Relaxed structures from a DFT study of RuCp2 adsorbed on bare monoclinic WO3(001)

They can include metastable forms and reference structures, such as a clean host or a free molecule. Learned potentials proposed many of the starting structures, and made any amorphous part.

A slab (C10H10O96RuW32), relaxed in r2SCAN+rVV10 with the first 64 atoms held:
149
Lattice="10.4162 0 0 -0.0416 10.4161 0 0 0 37" pbc="T T F"
O 4.424 1.112 5
O 9.318 1.441 5.007
O 9.612 6.32 5
O 4.089 6.649 5.007
W 4.149 1.048 6.661
W 9.277 1.123 6.662
O 8.126 4.812 6.746
O 2.88 4.854 6.699
W 4.048 6.331 6.662
W 9.336 6.256 6.661
O 2.897 10.02 6.746
O 8.067 10.062 6.699
O 2.665 2.281 6.782
O 5.561 5.127 6.781
O 7.852 7.489 6.782
O 0.332 10.335 6.781
O 7.856 2.3 7.171
O 0.109 2.528 7.24
O 5.28 2.561 7.194
O 0.368 5.108 7.168
O 2.628 7.508 7.171
O 5.297 7.737 7.24
O 0.051 7.769 7.194
O 5.555 10.316 7.168
W 1.564 3.659 7.407
W 6.673 3.763 7.408
W 6.751 8.867 7.407
W 1.444 8.971 7.408
O 9.296 0.739 8.964
O 3.805 1.02 8.976
O 4.067 5.947 8.964
O 8.992 6.228 8.976
O 1.916 3.687 9.095
O 6.723 4.072 9.104
O 7.103 8.895 9.095
O 1.494 9.28 9.104
W 4.215 0.994 10.665
W 9.344 1.102 10.664
O 0.459 2.131 10.727
O 5.624 2.179 10.667
O 8.207 2.538 10.728
O 0.05 4.708 10.725
W 9.402 6.202 10.665
W 4.115 6.31 10.664
O 5.646 7.339 10.727
O 0.395 7.387 10.667
O 2.978 7.746 10.728
O 5.237 9.916 10.725
O 3.039 2.491 11.233
O 5.211 4.751 11.222
O 2.626 5.152 11.223
O 8.226 7.699 11.233
O -0.018 9.959 11.222
O 7.813 10.36 11.223
W 1.601 3.622 11.293
W 6.707 3.693 11.293
O 7.883 5.107 11.284
W 6.788 8.83 11.293
W 1.478 8.902 11.293
O 2.654 10.315 11.284
O 4.554 1.029 12.857
O 9.432 1.367 12.868
O 9.741 6.237 12.857
O 4.203 6.575 12.868
O 6.742 3.255 12.978
O 1.203 3.591 12.988
O 1.509 8.461 12.977
O 6.394 8.795 12.989
W 4.152 0.989 14.549
W 9.464 0.921 14.55
O 2.721 2.134 14.607
O 3.067 4.719 14.554
O 8.326 4.676 14.629
O 5.744 5.086 14.622
W 4.236 6.129 14.55
W 9.348 6.197 14.555
O 7.916 7.338 14.629
O 3.092 9.879 14.608
O 8.253 9.928 14.555
O 0.514 10.295 14.622
O 7.97 2.086 15.115
O 5.296 2.493 15.117
O 0.494 5.129 15.112
O 2.742 7.295 15.117
O 0.07 7.702 15.123
O 5.674 10.335 15.111
O 0.133 2.445 15.182
W 6.821 3.513 15.179
W 1.541 3.62 15.178
O 5.321 7.652 15.181
W 1.595 8.723 15.181
W 6.726 8.83 15.178
O 9.459 0.543 16.733
O 3.83 0.928 16.723
O 4.222 5.752 16.731
O 9.072 6.135 16.781
O 1.956 3.601 16.869
O 6.869 3.875 16.88
O 7.135 8.816 16.869
O 1.648 9.096 16.881
W 9.499 0.859 18.429
W 4.195 0.95 18.409
W 4.266 6.065 18.427
W 9.388 6.159 18.479
O 5.659 2.081 18.582
O 0.431 7.31 18.63
O 5.346 9.926 18.638
O 0.493 2.053 18.653
O 8.333 2.329 18.669
O 0.17 4.706 18.69
O 5.662 7.264 18.658
O 3.095 7.544 18.66
O 3.122 2.354 19.044
O 8.27 7.561 19.048
O 5.371 4.696 19.063
O 2.811 5.035 19.1
O 8.038 4.972 19.116
O 0.155 9.917 19.085
O 2.835 10.203 19.13
O 8.005 10.235 19.09
W 6.881 3.488 19.16
W 1.624 3.556 19.169
W 1.669 8.71 19.17
W 6.797 8.777 19.163
O 6.846 3.163 20.821
O 1.378 3.483 20.842
O 1.671 8.408 20.836
O 6.502 8.753 20.828
H 0.615 6.104 21.051
C 10.042 6.123 21.484
H 9.55 3.949 21.741
H 9.651 8.318 21.743
C 9.278 4.98 21.9
C 9.332 7.3 21.904
C 8.101 5.452 22.549
C 8.135 6.879 22.555
H 7.32 4.831 22.958
H 7.383 7.532 22.966
Ru 9.874 6.123 23.647
H 2.342 6.193 24.022
C 1.423 6.147 24.586
H 1.046 3.948 24.757
H 0.925 8.305 24.907
C 0.734 4.957 24.974
C 0.67 7.267 25.053
C 9.969 5.342 25.679
C 9.929 6.771 25.727
H 9.234 4.673 26.099
H 9.159 7.367 26.19

A slab (C10H10O96RuW32), relaxed in r2SCAN+rVV10 with the first 64 atoms held:
149
Lattice="10.4162 0 0 -0.0416 10.4161 0 0 0 37" pbc="T T F"
O 4.424 1.112 5
O 9.318 1.441 5.007
O 9.612 6.32 5
O 4.089 6.649 5.007
W 4.149 1.048 6.661
W 9.277 1.123 6.662
O 8.126 4.812 6.746
O 2.88 4.854 6.699
W 4.048 6.331 6.662
W 9.336 6.256 6.661
O 2.897 10.02 6.746
O 8.067 10.062 6.699
O 2.665 2.281 6.782
O 5.561 5.127 6.781
O 7.852 7.489 6.782
O 0.332 10.335 6.781
O 7.856 2.3 7.171
O 0.109 2.528 7.24
O 5.28 2.561 7.194
O 0.368 5.108 7.168
O 2.628 7.508 7.171
O 5.297 7.737 7.24
O 0.051 7.769 7.194
O 5.555 10.316 7.168
W 1.564 3.659 7.407
W 6.673 3.763 7.408
W 6.751 8.867 7.407
W 1.444 8.971 7.408
O 9.296 0.739 8.964
O 3.805 1.02 8.976
O 4.067 5.947 8.964
O 8.992 6.228 8.976
O 1.916 3.687 9.095
O 6.723 4.072 9.104
O 7.103 8.895 9.095
O 1.494 9.28 9.104
W 4.215 0.994 10.665
W 9.344 1.102 10.664
O 0.459 2.131 10.727
O 5.624 2.179 10.667
O 8.207 2.538 10.728
O 0.05 4.708 10.725
W 9.402 6.202 10.665
W 4.115 6.31 10.664
O 5.646 7.339 10.727
O 0.395 7.387 10.667
O 2.978 7.746 10.728
O 5.237 9.916 10.725
O 3.039 2.491 11.233
O 5.211 4.751 11.222
O 2.626 5.152 11.223
O 8.226 7.699 11.233
O -0.018 9.959 11.222
O 7.813 10.36 11.223
W 1.601 3.622 11.293
W 6.707 3.693 11.293
O 7.883 5.107 11.284
W 6.788 8.83 11.293
W 1.478 8.902 11.293
O 2.654 10.315 11.284
O 4.554 1.029 12.857
O 9.432 1.367 12.868
O 9.741 6.237 12.857
O 4.203 6.575 12.868
O 6.742 3.255 12.978
O 1.202 3.591 12.988
O 1.509 8.462 12.977
O 6.394 8.795 12.989
W 4.152 0.989 14.549
W 9.464 0.921 14.55
O 2.721 2.134 14.606
O 3.067 4.719 14.554
O 8.326 4.676 14.629
O 5.744 5.086 14.622
W 4.236 6.129 14.55
W 9.348 6.197 14.555
O 7.916 7.338 14.629
O 3.092 9.88 14.608
O 8.252 9.928 14.555
O 0.514 10.295 14.622
O 7.97 2.086 15.115
O 5.296 2.493 15.117
O 0.494 5.129 15.112
O 2.741 7.295 15.117
O 0.07 7.702 15.123
O 5.674 10.335 15.112
O 0.132 2.445 15.182
W 6.821 3.513 15.179
W 1.541 3.62 15.178
O 5.321 7.652 15.181
W 1.595 8.723 15.181
W 6.726 8.829 15.178
O 9.458 0.543 16.733
O 3.829 0.93 16.722
O 4.221 5.752 16.731
O 9.072 6.136 16.781
O 1.956 3.601 16.868
O 6.869 3.875 16.88
O 7.135 8.816 16.869
O 1.648 9.095 16.881
W 9.498 0.859 18.429
W 4.195 0.951 18.409
W 4.265 6.065 18.427
W 9.388 6.159 18.479
O 5.659 2.081 18.583
O 0.43 7.31 18.631
O 5.346 9.926 18.636
O 0.492 2.053 18.652
O 8.333 2.329 18.67
O 0.17 4.706 18.689
O 5.661 7.264 18.657
O 3.095 7.544 18.66
O 3.122 2.354 19.044
O 8.269 7.561 19.047
O 5.371 4.697 19.063
O 2.81 5.035 19.101
O 8.038 4.972 19.118
O 0.154 9.918 19.086
O 2.835 10.203 19.129
O 8.004 10.235 19.089
W 6.881 3.489 19.161
W 1.624 3.555 19.169
W 1.669 8.71 19.171
W 6.796 8.777 19.161
O 6.845 3.164 20.822
O 1.376 3.482 20.842
O 1.671 8.409 20.837
O 6.5 8.754 20.827
H 0.618 6.093 21.054
C 10.044 6.116 21.485
H 9.654 8.313 21.724
H 9.551 3.945 21.761
C 9.279 4.977 21.91
C 9.334 7.297 21.893
C 8.135 6.883 22.545
C 8.1 5.456 22.553
H 7.382 7.54 22.949
H 7.318 4.839 22.965
Ru 9.87 6.137 23.648
H 2.337 6.056 24.031
C 1.417 6.09 24.593
H 1.044 8.286 24.808
H 0.913 3.927 24.867
C 0.66 4.962 25.034
C 0.729 7.273 25.003
C 9.918 5.447 25.714
C 9.96 6.877 25.695
H 9.226 7.538 26.127
H 9.145 4.842 26.163

A slab (C10H10O96RuW32), relaxed in r2SCAN+rVV10 with the first 64 atoms held:
149
Lattice="10.4162 0 0 -0.0416 10.4161 0 0 0 37" pbc="T T F"
O 4.424 1.112 5
O 9.318 1.441 5.007
O 9.612 6.32 5
O 4.089 6.649 5.007
W 4.149 1.048 6.661
W 9.277 1.123 6.662
O 8.126 4.812 6.746
O 2.88 4.854 6.699
W 4.048 6.331 6.662
W 9.336 6.256 6.661
O 2.897 10.02 6.746
O 8.067 10.062 6.699
O 2.665 2.281 6.782
O 5.561 5.127 6.781
O 7.852 7.489 6.782
O 0.332 10.335 6.781
O 7.856 2.3 7.171
O 0.109 2.528 7.24
O 5.28 2.561 7.194
O 0.368 5.108 7.168
O 2.628 7.508 7.171
O 5.297 7.737 7.24
O 0.051 7.769 7.194
O 5.555 10.316 7.168
W 1.564 3.659 7.407
W 6.673 3.763 7.408
W 6.751 8.867 7.407
W 1.444 8.971 7.408
O 9.296 0.739 8.964
O 3.805 1.02 8.976
O 4.067 5.947 8.964
O 8.992 6.228 8.976
O 1.916 3.687 9.095
O 6.723 4.072 9.104
O 7.103 8.895 9.095
O 1.494 9.28 9.104
W 4.215 0.994 10.665
W 9.344 1.102 10.664
O 0.459 2.131 10.727
O 5.624 2.179 10.667
O 8.207 2.538 10.728
O 0.05 4.708 10.725
W 9.402 6.202 10.665
W 4.115 6.31 10.664
O 5.646 7.339 10.727
O 0.395 7.387 10.667
O 2.978 7.746 10.728
O 5.237 9.916 10.725
O 3.039 2.491 11.233
O 5.211 4.751 11.222
O 2.626 5.152 11.223
O 8.226 7.699 11.233
O -0.018 9.959 11.222
O 7.813 10.36 11.223
W 1.601 3.622 11.293
W 6.707 3.693 11.293
O 7.883 5.107 11.284
W 6.788 8.83 11.293
W 1.478 8.902 11.293
O 2.654 10.315 11.284
O 4.554 1.029 12.857
O 9.432 1.367 12.868
O 9.741 6.237 12.857
O 4.203 6.575 12.868
O 6.736 3.256 12.978
O 1.206 3.595 12.989
O 1.511 8.461 12.977
O 6.389 8.8 12.988
W 9.465 0.921 14.549
W 4.15 0.991 14.55
W 9.336 6.199 14.55
O 8.25 9.927 14.55
O 2.723 2.136 14.607
O 3.066 4.727 14.575
O 8.32 4.674 14.612
O 5.739 5.089 14.632
W 4.237 6.137 14.555
O 7.909 7.342 14.612
O 3.092 9.883 14.615
O 0.514 10.293 14.614
O 7.968 2.086 15.113
O 5.295 2.494 15.125
O 0.483 5.127 15.121
O 2.74 7.298 15.118
O 0.066 7.701 15.121
O 5.674 10.339 15.117
O 0.131 2.444 15.175
W 6.821 3.513 15.179
W 1.537 3.624 15.178
O 5.319 7.659 15.178
W 1.59 8.723 15.18
W 6.727 8.836 15.179
O 9.457 0.531 16.713
O 3.833 0.93 16.739
O 9.02 6.145 16.741
O 4.237 5.792 16.772
O 1.947 3.587 16.868
O 6.883 3.886 16.878
O 7.139 8.813 16.87
O 1.64 9.092 16.881
W 9.495 0.859 18.407
W 4.189 0.958 18.427
W 9.373 6.162 18.43
W 4.271 6.072 18.477
O 0.485 2.051 18.635
O 5.655 2.085 18.587
O 8.333 2.337 18.62
O 0.415 7.295 18.622
O 0.153 4.717 18.658
O 5.675 7.28 18.68
O 3.078 7.542 18.675
O 5.346 9.931 18.681
O 3.103 2.341 19.07
O 5.39 4.686 19.059
O 2.803 5.005 19.062
O 8.288 7.558 19.071
O 0.148 9.916 19.056
O 2.832 10.188 19.138
O 8.005 10.246 19.078
W 6.896 3.488 19.154
W 1.603 3.559 19.161
O 8.06 4.984 19.151
W 1.654 8.709 19.17
W 6.803 8.784 19.175
O 6.895 3.132 20.807
O 1.314 3.511 20.828
O 1.619 8.419 20.837
O 6.55 8.759 20.848
H 4.243 7.686 21.082
C 4.283 6.692 21.503
H 6.485 6.332 21.737
H 2.119 6.165 21.772
C 3.155 5.906 21.918
C 5.474 5.995 21.902
C 3.651 4.726 22.545
C 5.077 4.782 22.54
H 3.045 3.93 22.947
H 5.744 4.034 22.934
Ru 4.306 6.492 23.664
H 4.235 9.37 24.085
C 4.254 8.441 24.634
H 2.083 7.947 24.864
H 6.443 8.053 24.884
C 3.114 7.686 25.046
C 5.425 7.741 25.055
C 3.58 6.515 25.719
C 5.009 6.55 25.725
H 2.963 5.741 26.146
H 5.659 5.805 26.158

A slab (C10H10O96RuW32), relaxed in r2SCAN+rVV10 with the first 64 atoms held:
149
Lattice="10.4162 0 0 -0.0416 10.4161 0 0 0 37" pbc="T T F"
O 4.424 1.112 5
O 9.318 1.441 5.007
O 9.612 6.32 5
O 4.089 6.649 5.007
W 4.149 1.048 6.661
W 9.277 1.123 6.662
O 8.126 4.812 6.746
O 2.88 4.854 6.699
W 4.048 6.331 6.662
W 9.336 6.256 6.661
O 2.897 10.02 6.746
O 8.067 10.062 6.699
O 2.665 2.281 6.782
O 5.561 5.127 6.781
O 7.852 7.489 6.782
O 0.332 10.335 6.781
O 7.856 2.3 7.171
O 0.109 2.528 7.24
O 5.28 2.561 7.194
O 0.368 5.108 7.168
O 2.628 7.508 7.171
O 5.297 7.737 7.24
O 0.051 7.769 7.194
O 5.555 10.316 7.168
W 1.564 3.659 7.407
W 6.673 3.763 7.408
W 6.751 8.867 7.407
W 1.444 8.971 7.408
O 9.296 0.739 8.964
O 3.805 1.02 8.976
O 4.067 5.947 8.964
O 8.992 6.228 8.976
O 1.916 3.687 9.095
O 6.723 4.072 9.104
O 7.103 8.895 9.095
O 1.494 9.28 9.104
W 4.215 0.994 10.665
W 9.344 1.102 10.664
O 0.459 2.131 10.727
O 5.624 2.179 10.667
O 8.207 2.538 10.728
O 0.05 4.708 10.725
W 9.402 6.202 10.665
W 4.115 6.31 10.664
O 5.646 7.339 10.727
O 0.395 7.387 10.667
O 2.978 7.746 10.728
O 5.237 9.916 10.725
O 3.039 2.491 11.233
O 5.211 4.751 11.222
O 2.626 5.152 11.223
O 8.226 7.699 11.233
O -0.018 9.959 11.222
O 7.813 10.36 11.223
W 1.601 3.622 11.293
W 6.707 3.693 11.293
O 7.883 5.107 11.284
W 6.788 8.83 11.293
W 1.478 8.902 11.293
O 2.654 10.315 11.284
O 4.554 1.029 12.857
O 9.432 1.367 12.868
O 9.741 6.237 12.857
O 4.203 6.575 12.868
O 6.742 3.255 12.978
O 1.203 3.591 12.988
O 1.509 8.462 12.977
O 6.393 8.795 12.989
W 4.152 0.989 14.55
W 9.464 0.922 14.55
O 2.722 2.134 14.607
O 3.066 4.719 14.556
O 8.325 4.676 14.628
O 5.743 5.087 14.622
W 4.235 6.129 14.55
W 9.347 6.197 14.555
O 7.915 7.339 14.627
O 3.091 9.88 14.609
O 8.252 9.928 14.556
O 0.514 10.295 14.622
O 7.97 2.087 15.115
O 5.296 2.493 15.117
O 0.493 5.129 15.113
O 2.741 7.296 15.117
O 0.069 7.703 15.122
O 5.674 10.335 15.113
O 0.133 2.446 15.181
W 6.821 3.514 15.18
W 1.541 3.62 15.179
O 5.32 7.652 15.18
W 1.594 8.724 15.182
W 6.726 8.83 15.179
O 9.459 0.545 16.733
O 3.83 0.93 16.724
O 4.222 5.754 16.731
O 9.069 6.138 16.776
O 1.954 3.601 16.87
O 6.868 3.876 16.881
O 7.136 8.814 16.87
O 1.646 9.094 16.883
W 4.192 0.95 18.411
W 9.494 0.861 18.429
W 4.261 6.067 18.428
W 9.384 6.157 18.473
O 5.655 2.086 18.588
O 0.427 7.311 18.637
O 5.351 9.931 18.64
O 0.488 2.057 18.659
O 8.33 2.33 18.669
O 0.172 4.712 18.692
O 5.66 7.268 18.663
O 3.092 7.543 18.661
O 3.119 2.353 19.048
O 5.375 4.703 19.067
O 2.813 5.032 19.1
O 8.042 4.972 19.117
O 8.27 7.559 19.054
O 0.158 9.923 19.088
O 2.838 10.2 19.13
O 8.008 10.232 19.089
W 6.877 3.489 19.163
W 1.622 3.554 19.172
W 1.663 8.71 19.173
W 6.795 8.775 19.165
O 6.848 3.167 20.825
O 1.376 3.489 20.847
O 1.668 8.41 20.841
O 6.504 8.756 20.832
H 0.629 6.099 21.094
C 10.053 6.12 21.52
H 9.549 3.949 21.761
H 9.667 8.314 21.771
C 9.277 4.98 21.916
C 9.339 7.298 21.924
C 8.088 5.455 22.543
C 8.128 6.882 22.551
H 7.298 4.835 22.935
H 7.37 7.537 22.949
Ru 9.841 6.117 23.679
H 2.301 6.108 24.103
C 1.373 6.096 24.653
H 0.928 3.912 24.844
H 0.932 8.272 24.935
C 0.644 4.933 25.045
C 0.645 7.244 25.092
C 9.878 5.36 25.724
C 9.879 6.79 25.753
H 9.116 4.718 26.138
H 9.118 7.415 26.193

A slab (C10H10O96RuW32), relaxed in r2SCAN+rVV10 with the first 64 atoms held:
149
Lattice="10.4162 0 0 -0.0416 10.4161 0 0 0 37" pbc="T T F"
O 4.424 1.112 5
O 9.318 1.441 5.007
O 9.612 6.32 5
O 4.089 6.649 5.007
W 4.149 1.048 6.661
W 9.277 1.123 6.662
O 8.126 4.812 6.746
O 2.88 4.854 6.699
W 4.048 6.331 6.662
W 9.336 6.256 6.661
O 2.897 10.02 6.746
O 8.067 10.062 6.699
O 2.665 2.281 6.782
O 5.561 5.127 6.781
O 7.852 7.489 6.782
O 0.332 10.335 6.781
O 7.856 2.3 7.171
O 0.109 2.528 7.24
O 5.28 2.561 7.194
O 0.368 5.108 7.168
O 2.628 7.508 7.171
O 5.297 7.737 7.24
O 0.051 7.769 7.194
O 5.555 10.316 7.168
W 1.564 3.659 7.407
W 6.673 3.763 7.408
W 6.751 8.867 7.407
W 1.444 8.971 7.408
O 9.296 0.739 8.964
O 3.805 1.02 8.976
O 4.067 5.947 8.964
O 8.992 6.228 8.976
O 1.916 3.687 9.095
O 6.723 4.072 9.104
O 7.103 8.895 9.095
O 1.494 9.28 9.104
W 4.215 0.994 10.665
W 9.344 1.102 10.664
O 0.459 2.131 10.727
O 5.624 2.179 10.667
O 8.207 2.538 10.728
O 0.05 4.708 10.725
W 9.402 6.202 10.665
W 4.115 6.31 10.664
O 5.646 7.339 10.727
O 0.395 7.387 10.667
O 2.978 7.746 10.728
O 5.237 9.916 10.725
O 3.039 2.491 11.233
O 5.211 4.751 11.222
O 2.626 5.152 11.223
O 8.226 7.699 11.233
O -0.018 9.959 11.222
O 7.813 10.36 11.223
W 1.601 3.622 11.293
W 6.707 3.693 11.293
O 7.883 5.107 11.284
W 6.788 8.83 11.293
W 1.478 8.902 11.293
O 2.654 10.315 11.284
O 4.554 1.029 12.857
O 9.432 1.367 12.868
O 9.741 6.237 12.857
O 4.203 6.575 12.868
O 6.736 3.256 12.978
O 1.205 3.594 12.989
O 1.51 8.461 12.977
O 6.39 8.799 12.988
W 9.464 0.921 14.549
W 4.15 0.991 14.55
O 2.723 2.136 14.608
O 3.066 4.726 14.573
O 8.32 4.674 14.612
O 5.739 5.089 14.631
W 4.236 6.137 14.555
W 9.337 6.198 14.55
O 7.909 7.342 14.612
O 3.092 9.883 14.615
O 8.25 9.927 14.551
O 0.514 10.293 14.616
O 7.968 2.086 15.113
O 5.295 2.494 15.124
O 0.484 5.127 15.12
O 2.74 7.298 15.117
O 0.066 7.701 15.12
O 5.675 10.338 15.117
O 0.131 2.444 15.176
W 6.82 3.514 15.18
W 1.537 3.623 15.179
O 5.319 7.658 15.178
W 1.59 8.723 15.181
W 6.727 8.835 15.18
O 9.455 0.534 16.715
O 3.835 0.93 16.739
O 9.022 6.144 16.741
O 4.234 5.79 16.766
O 1.948 3.588 16.869
O 6.882 3.884 16.879
O 7.138 8.811 16.871
O 1.64 9.09 16.882
W 9.491 0.86 18.41
W 4.187 0.955 18.427
W 9.372 6.158 18.43
W 4.265 6.071 18.47
O 0.482 2.055 18.641
O 5.652 2.088 18.595
O 8.329 2.335 18.627
O 0.413 7.298 18.628
O 0.159 4.72 18.66
O 5.67 7.282 18.681
O 3.077 7.54 18.678
O 5.351 9.934 18.682
O 3.102 2.339 19.073
O 5.392 4.693 19.06
O 2.807 5.004 19.066
O 8.062 4.982 19.148
O 8.287 7.555 19.072
O 0.151 9.921 19.059
O 2.834 10.186 19.136
O 8.007 10.241 19.08
W 6.89 3.487 19.157
W 1.603 3.556 19.164
W 1.649 8.708 19.172
W 6.803 8.779 19.177
O 6.89 3.143 20.814
O 1.317 3.513 20.833
O 1.62 8.422 20.842
O 6.548 8.754 20.851
H 4.255 7.686 21.098
C 4.279 6.695 21.524
H 6.476 6.298 21.749
H 2.11 6.204 21.796
C 3.141 5.926 21.938
C 5.459 5.977 21.916
C 3.618 4.738 22.565
C 5.045 4.77 22.554
H 5.701 4.011 22.947
H 3 3.952 22.968
Ru 4.305 6.494 23.684
H 4.647 9.351 24.096
C 4.48 8.439 24.649
H 2.247 8.281 24.702
C 3.209 7.87 24.969
H 6.558 7.724 25.069
C 5.493 7.574 25.162
C 3.437 6.651 25.679
C 4.85 6.468 25.797
H 2.678 5.984 26.055
H 5.343 5.637 26.277
